Relaxed structures from a DFT study of a C vacancy near the interface of SiO2 on the polar faces of 4H-SiC

They can include metastable forms and reference structures, such as a clean host or a free molecule. Learned potentials proposed many of the starting structures, and made any amorphous part.

A periodic cell (C181H16O126Si240, charge -2), relaxed in HSE06:
563
Lattice="10.6704 11.089 0 -11.524 11.089 0 -0.8096 0.6209 25.9901" pbc="T T T"
C 4.067 4.623 0.51
C 3.639 15.709 0.521
C 3.174 7.612 0.627
C 2.748 18.7 0.643
C 0.976 5.29 0.73
C 6.166 6.849 0.7
C -4.937 6.853 0.716
C -2.82 9.023 0.714
C 8.284 9.016 0.699
C 7.545 12.125 0.729
C -6.58 12.713 0.662
C 4.515 12.713 0.651
C 0.552 16.376 0.743
C 1.895 2.37 0.773
C -1.074 3.044 0.796
C -1.907 6.058 0.813
C 0.183 8.278 0.803
C -5.784 9.807 0.797
C 5.314 9.805 0.772
C -8.772 10.549 0.776
C 2.325 10.549 0.764
C -0.662 11.192 0.785
C 10.432 11.191 0.776
C -3.549 12.125 0.751
C 1.471 13.457 0.783
C -1.497 14.13 0.811
C -4.48 14.967 0.789
C 6.615 14.974 0.777
C -2.331 17.145 0.819
C -0.235 19.365 0.817
Si 2.758 5.842 1.18
Si -7.889 13.977 1.248
Si 2.333 16.925 1.195
Si -6.215 8.076 1.35
Si 4.886 8.075 1.331
Si 1.895 8.806 1.344
Si -4.056 10.317 1.292
Si 7.043 10.313 1.27
Si 6.18 13.26 1.35
Si 3.211 13.969 1.259
Si -5.778 16.207 1.302
Si 5.317 16.206 1.31
Si 0.614 3.57 1.398
Si -2.354 4.311 1.401
Si -0.221 6.575 1.446
Si -3.237 7.312 1.363
Si -1.108 9.489 1.393
Si -7.055 11.033 1.378
Si 4.045 11.03 1.366
Si -10.058 11.74 1.397
Si 1.048 11.737 1.406
Si -4.916 13.255 1.369
Si 0.193 14.654 1.413
Si -2.777 15.398 1.409
Si -3.663 18.4 1.357
Si 1.474 19.895 1.362
Si -1.535 20.576 1.387
Si -1.878 12.443 1.522
Si 9.211 12.444 1.506
Si -0.645 17.661 1.455
C 2.756 5.831 3.122
C 2.333 16.914 3.14
C -3.216 7.311 3.241
C -6.214 8.062 3.228
C 4.888 8.056 3.199
C 1.903 8.79 3.217
C -4.055 10.304 3.204
C 7.048 10.299 3.172
C 4.052 11.017 3.23
C -4.919 13.23 3.249
C 6.178 13.24 3.221
C -7.895 13.977 3.168
C 3.207 13.965 3.181
C -5.787 16.189 3.194
C 5.308 16.19 3.204
C -3.642 18.399 3.234
C 1.486 19.881 3.244
C 0.626 3.599 3.268
C -2.355 4.349 3.267
C -0.218 6.562 3.293
C -1.091 9.511 3.269
C -7.055 11.026 3.252
C -10.049 11.745 3.269
C 1.062 11.74 3.28
C 9.183 12.468 3.333
C 0.207 14.682 3.285
C -2.778 15.435 3.276
C -0.64 17.647 3.303
C -1.516 20.598 3.261
C -1.906 12.466 3.352
Si 2.348 4.118 3.827
Si 4.455 6.332 3.824
Si -4.5 8.562 3.847
Si 6.593 8.567 3.837
Si 3.609 9.284 3.848
Si 5.765 11.513 3.842
Si 1.932 15.19 3.847
Si 4.029 17.417 3.837
Si 0.215 1.886 3.928
Si -0.647 4.835 3.899
Si -3.653 5.585 3.864
Si 1.503 7.063 3.855
Si -1.509 7.794 3.899
Si -7.485 9.297 3.877
Si 0.63 10.011 3.893
Si -2.361 10.74 3.914
Si 8.73 10.74 3.901
Si -5.346 11.51 3.873
Si 2.79 12.234 3.893
Si -8.333 12.259 3.865
Si -0.193 12.964 3.948
Si -3.212 13.712 3.905
Si 7.877 13.713 3.895
Si -6.205 14.469 3.852
Si 4.894 14.461 3.855
Si -1.067 15.918 3.91
Si -4.08 16.677 3.862
Si 1.078 18.145 3.866
Si -1.939 18.883 3.897
Si 0.195 21.103 3.89
C 2.348 4.115 5.731
C 4.456 6.326 5.713
C 1.492 7.057 5.742
C -4.505 8.56 5.741
C 6.585 8.568 5.725
C 3.597 9.253 5.697
C 5.793 11.515 5.689
C -6.202 14.462 5.746
C 4.899 14.46 5.748
C -4.077 16.68 5.747
C 4.032 17.423 5.735
C 0.208 1.889 5.794
C -0.65 4.841 5.77
C -3.651 5.59 5.75
C -1.51 7.799 5.776
C -7.486 9.296 5.766
C 0.629 10.013 5.78
C -2.366 10.745 5.788
C 8.737 10.747 5.768
C -5.349 11.5 5.76
C 2.813 12.206 5.801
C -8.334 12.254 5.761
C -0.194 12.959 5.817
C -3.212 13.711 5.781
C 7.882 13.72 5.767
C 1.941 15.182 5.754
C -1.067 15.921 5.783
C 1.075 18.145 5.756
C -1.937 18.887 5.772
C 0.199 21.106 5.778
Si 0.645 3.621 6.381
Si -2.364 4.354 6.379
Si 2.769 5.837 6.381
Si -0.212 6.568 6.376
Si -3.229 7.321 6.369
Si -6.21 8.058 6.377
Si 4.869 8.064 6.374
Si 1.918 8.781 6.396
Si -1.075 9.523 6.409
Si -4.076 10.272 6.402
Si 7.012 10.29 6.402
Si 4.151 10.916 6.436
Si -7.057 11.02 6.394
Si -10.039 11.748 6.404
Si 1.108 11.723 6.437
Si -1.922 12.472 6.398
Si 9.156 12.475 6.386
Si -4.929 13.223 6.383
Si 6.172 13.213 6.382
Si 3.22 13.928 6.421
Si -7.905 13.976 6.387
Si 0.235 14.694 6.399
Si -2.79 15.447 6.379
Si -5.795 16.202 6.362
Si 5.308 16.186 6.369
Si 2.345 16.908 6.394
Si -0.641 17.657 6.377
Si -3.672 18.425 6.361
Si 1.482 19.875 6.395
Si -1.519 20.616 6.403
C -5.37 5.116 8.249
C -0.228 6.567 8.247
C -3.24 7.336 8.242
C 4.826 8.127 8.231
C -5.805 16.227 8.24
C -0.644 17.666 8.248
C -3.686 18.444 8.227
C 0.647 3.624 8.255
C -2.358 4.371 8.252
C 2.75 5.829 8.274
C -6.216 8.065 8.268
C 1.852 8.74 8.276
C -1.09 9.531 8.29
C -4.085 10.283 8.29
C 6.944 10.338 8.258
C -7.063 11.02 8.287
C 1.126 11.712 8.319
C -10.043 11.754 8.29
C -1.924 12.471 8.266
C 9.16 12.488 8.252
C -4.937 13.222 8.261
C 6.201 13.266 8.255
C 3.234 13.907 8.313
C -7.907 13.972 8.282
C 0.242 14.694 8.273
C -2.79 15.451 8.252
C 2.34 16.908 8.287
C 1.473 19.879 8.281
C -1.541 20.628 8.281
Si 4.866 10.206 8.713
Si -1.057 3.108 8.844
Si -1.937 6.114 8.825
Si -4.539 14.969 8.829
Si 6.577 14.959 8.836
Si -2.383 17.225 8.818
Si 1.05 5.344 8.905
Si -4.939 6.831 8.89
Si 6.11 6.917 8.863
Si 3.18 7.574 8.892
Si 0.184 8.283 8.902
Si -2.801 9.05 8.905
Si 8.207 9.096 8.88
Si -5.791 9.785 8.921
Si -8.769 10.519 8.912
Si -0.619 11.252 8.918
Si -3.638 12.011 8.916
Si 7.437 12.014 8.893
Si -6.639 12.743 8.935
Si 1.527 13.448 8.942
Si -9.614 13.489 8.918
Si -1.471 14.192 8.852
Si -7.493 15.706 8.906
Si 3.621 15.655 8.928
Si 0.627 16.423 8.913
Si 2.757 18.643 8.916
Si -0.252 19.394 8.896
Si -1.101 22.357 8.898
Si 2.439 10.405 8.987
Si 4.569 12.641 9.02
C -1.05 3.102 10.705
C -1.943 6.127 10.674
C -1.477 14.191 10.711
C -4.552 14.953 10.678
C 6.554 14.952 10.69
C -2.379 17.226 10.664
C 1.043 5.346 10.815
C -4.94 6.838 10.787
C -7.915 7.574 10.82
C 3.169 7.578 10.809
C 0.178 8.295 10.796
C -2.81 9.053 10.799
C -5.796 9.79 10.824
C 5.241 9.848 10.791
C -8.777 10.529 10.799
C -11.775 11.283 10.789
C -0.677 11.281 10.808
C -3.653 12.021 10.824
C 7.438 12.034 10.814
C -9.622 13.503 10.823
C -7.496 15.706 10.814
C 3.604 15.708 10.833
C 0.615 16.436 10.822
C -5.385 17.952 10.764
C -0.25 19.393 10.785
C -3.264 20.159 10.778
C 2.284 10.522 10.881
C -6.65 12.746 10.862
C 1.483 13.498 10.851
C 4.454 12.785 10.956
Si -2.371 4.361 11.092
Si -2.801 15.457 11.079
Si -1.529 1.432 11.438
Si 0.596 3.628 11.447
Si -5.332 5.097 11.389
Si 2.756 5.86 11.439
Si -0.266 6.566 11.394
Si -3.223 7.305 11.384
Si 4.873 8.127 11.409
Si -9.217 8.805 11.409
Si 1.879 8.803 11.438
Si -1.088 9.548 11.396
Si -4.084 10.288 11.434
Si 6.95 10.303 11.388
Si -10.065 11.77 11.396
Si 1.032 11.764 11.434
Si -1.943 12.522 11.45
Si -4.926 13.268 11.439
Si -5.767 16.213 11.365
Si -0.701 17.658 11.385
Si -3.671 18.415 11.36
Si -1.544 20.642 11.373
Si -6.206 8.066 11.459
Si -7.084 11.006 11.472
Si 4 11.019 11.508
Si 6.174 13.271 11.47
Si -7.93 14.001 11.487
Si 3.174 14.005 11.527
Si 0.175 14.711 11.457
Si 2.328 16.938 11.451
C -2.364 4.344 12.816
C -2.796 15.439 12.804
C -1.526 20.657 13.247
C -5.288 5.091 13.274
C 2.774 5.865 13.348
C -0.295 6.536 13.297
C -3.206 7.277 13.281
C -9.233 8.805 13.285
C 1.861 8.793 13.318
C -1.092 9.566 13.268
C -4.088 10.289 13.325
C 6.998 10.296 13.305
C -10.059 11.774 13.256
C 1.03 11.783 13.295
C -5.719 16.186 13.25
C -0.727 17.631 13.287
C -3.642 18.373 13.261
C -1.523 1.461 13.42
C 0.557 3.632 13.404
C -6.19 8.064 13.402
C 4.899 8.074 13.388
C -7.087 10.989 13.397
C 3.997 10.999 13.444
C -1.956 12.553 13.431
C -4.915 13.279 13.371
C 6.197 13.281 13.408
C 0.123 14.726 13.417
C 2.344 16.958 13.359
C -7.95 14.018 13.451
C 3.139 14.03 13.495
Si -0.909 4.8 13.84
Si -3.465 5.442 13.789
Si -1.509 7.82 13.84
Si -1.345 15.894 13.834
Si -3.901 16.543 13.768
Si -1.949 18.914 13.823
Si -2.746 2.888 13.877
Si -6.554 6.306 13.917
Si 4.543 6.321 13.898
Si 1.411 7.071 13.899
Si 6.64 8.546 13.931
Si -10.499 10.053 13.867
Si 0.608 10.054 13.894
Si -2.379 10.784 13.924
Si 8.704 10.783 13.904
Si -8.375 12.245 13.948
Si -3.182 13.985 13.861
Si -6.186 14.521 13.94
Si 0.977 18.17 13.885
Si 0.211 1.88 13.978
Si 2.24 4.205 14.027
Si -4.444 8.534 13.952
Si -7.556 9.224 14.021
Si 3.545 9.229 14.035
Si -5.365 11.531 13.953
Si 5.73 11.526 13.967
Si 2.718 12.252 13.988
Si -0.22 12.974 14.004
Si 4.914 14.512 13.969
Si 1.805 15.297 14.049
C -2.375 4.418 15.132
C -2.823 15.513 15.118
H 1.245 7.109 15.348
H 0.818 18.246 15.333
O 4.777 6.173 15.534
O -1.57 7.948 15.474
O -10.442 10.219 15.516
O 0.649 10.221 15.544
O 8.72 10.52 15.54
O -2.003 19.04 15.456
O 0.413 1.663 15.644
O -6.323 6.177 15.551
O -4.118 8.569 15.586
O 6.972 8.572 15.569
O -7.784 8.953 15.644
O -2.378 10.52 15.558
O -5.466 11.547 15.574
O 5.646 11.534 15.592
O -8.584 12.123 15.581
O 2.496 12.144 15.622
O -6.022 14.73 15.575
O 5.083 14.737 15.603
O 1.992 4.487 15.651
O 3.317 8.948 15.661
O -0.035 12.755 15.673
O 1.54 15.596 15.667
Si -2.621 9.009 16.115
Si -3.058 20.099 16.097
H -2.389 4.463 16.217
Si -10.01 11.638 16.199
Si 1.074 11.643 16.227
H -2.843 15.555 16.203
Si -6.348 16.017 16.495
Si 4.744 16.022 16.517
H -0.713 1.77 17.066
Si 2.397 5.143 17.08
O 2.436 6.757 17.097
Si -8.034 8.261 17.1
Si 3.067 8.253 17.11
Si 5.785 11.848 17.146
Si -5.319 11.852 17.134
H -1.144 12.849 17.08
Si 1.958 16.243 17.094
O 1.999 17.857 17.095
O -4.091 12.877 17.333
O 7.011 12.877 17.338
O -7.647 15.671 17.396
O 3.438 15.681 17.408
O -5.263 16.377 17.635
O -4.847 5.298 17.659
O -2.361 8.952 17.686
O -6.653 12.565 17.732
O 4.451 12.564 17.744
O -2.794 20.038 17.669
O -6.579 8.202 17.789
O 4.521 8.195 17.803
O -9.888 11.502 17.804
O 1.198 11.496 17.831
O -1.083 1.571 17.936
O -5.05 10.423 17.861
O 6.054 10.422 17.881
O -1.521 12.646 17.947
O -9.023 9.112 18.061
O 2.074 9.1 18.072
O 1.504 4.598 18.317
O 1.073 15.701 18.337
Si -2.929 13.255 18.386
Si 8.176 13.257 18.384
O -2.395 3.79 18.521
O -2.821 14.876 18.517
Si -5.538 9.084 18.633
Si 5.563 9.08 18.643
O -2.167 6.491 18.719
O -2.587 17.579 18.708
Si -2.725 8 18.931
Si -9.626 10.338 18.925
Si 1.468 10.323 18.938
Si -3.147 19.088 18.918
O -4.335 8.087 19.041
O -4.755 19.173 19.046
Si -6.982 13.32 19.128
Si 4.111 13.316 19.137
Si -5.24 5.051 19.249
Si -5.662 16.141 19.225
O -8.543 13.703 19.273
O 2.55 13.704 19.273
O -6.056 14.589 19.404
O 5.034 14.588 19.417
Si -2.421 5.084 19.492
Si -2.845 16.174 19.484
Si 1.878 3.724 19.64
H -6.286 5.948 19.73
O 0.064 10.013 19.665
Si 1.451 14.813 19.651
H -6.711 17.039 19.698
O -0.358 21.123 19.658
O -3.354 12.557 19.784
O 7.759 12.553 19.78
O -6.25 9.568 19.986
O 4.849 9.562 19.996
O -3.897 5.238 20.135
O -8.592 10.684 20.147
O -4.324 16.332 20.119
O 0.52 3.027 20.178
O 2.501 10.669 20.162
O 0.091 14.116 20.186
O -2.479 19.698 20.242
O -2.07 8.609 20.26
O -6.565 12.267 20.271
O 4.52 12.263 20.282
O -1.33 4.861 20.656
Si -7.045 10.785 20.661
Si 4.049 10.776 20.67
O -1.759 15.952 20.652
Si -1.015 9.69 20.819
Si -1.434 20.781 20.811
O 2.434 4.665 20.867
O 2.01 15.745 20.884
Si -0.518 3.609 21.289
O -1.848 10.985 21.314
O 9.25 10.979 21.316
Si -2.85 12.26 21.282
Si 8.252 12.257 21.281
Si -0.95 14.701 21.292
O -1.55 2.464 21.735
O -1.985 13.557 21.735
O 1.055 6.698 21.76
O 0.635 17.786 21.768
O -0.254 9.004 22.073
O -0.673 20.091 22.064
Si 1.661 5.248 22.172
O -6.583 10.702 22.212
O 4.518 10.695 22.219
O -4.173 12.03 22.207
O 6.924 12.033 22.201
Si 1.232 16.334 22.184
O 0.418 4.221 22.481
O -0.017 15.313 22.487
Si 0.195 7.629 22.766
Si -0.228 18.72 22.769
Si -5.47 11.53 23.067
Si 5.63 11.532 23.066
O -1.12 6.781 23.222
O -1.54 17.869 23.23
O 2.543 5.493 23.504
O 2.107 16.583 23.521
O 4.808 12.659 23.848
O -6.287 12.66 23.852
O 1.153 7.914 24.042
O 0.723 19.012 24.049
O -2.25 4.449 24.118
O -2.677 15.539 24.134
O -7.413 14.779 24.236
O 3.682 14.781 24.231
O -1.321 2.024 24.336
O -6.023 5.987 24.327
O -7.16 8.175 24.288
O -4.421 8.241 24.307
O 3.94 8.174 24.277
O 2.383 10.106 24.342
O -4.93 10.639 24.286
O 6.18 10.643 24.282
O 0.004 11.239 24.349
O -1.753 13.114 24.342
O -6.444 17.072 24.315
O -4.844 19.329 24.288
O -2.804 21.462 24.349
O -8.706 10.107 24.358
O -2.386 10.377 24.361
O -11.086 11.237 24.353
O -8.885 12.657 24.386
O 2.208 12.658 24.373
Si -1.5 5.866 24.493
Si -1.92 16.955 24.502
Si -7.841 16.256 24.617
Si 3.253 16.254 24.627
Si -5.778 7.506 24.844
Si 5.324 7.504 24.83
Si -8.652 8.554 24.788
Si 2.446 8.554 24.776
Si 7.324 9.664 24.841
Si -7.437 13.286 24.772
Si 3.655 13.287 24.765
Si -3.782 9.67 24.854
Si -9.589 11.312 24.929
Si 1.504 11.313 24.919
Si -1.456 11.622 24.916
Si 9.643 11.62 24.908
Si -2.284 3.113 25.067
Si -2.711 14.201 25.082
O -0.092 5.662 25.308
O 7.038 13.223 25.344
O -0.514 16.749 25.32
O -2.543 6.748 25.369
O -4.059 13.218 25.365
O -2.962 17.841 25.376
H 1.004 2.998 25.669
H -4.831 4.508 25.674
H -0.661 8.853 25.7
H -6.622 10.439 25.695
H 4.472 10.438 25.671
H 0.578 14.087 25.679
H -5.255 15.572 25.685
H -1.061 19.936 25.713
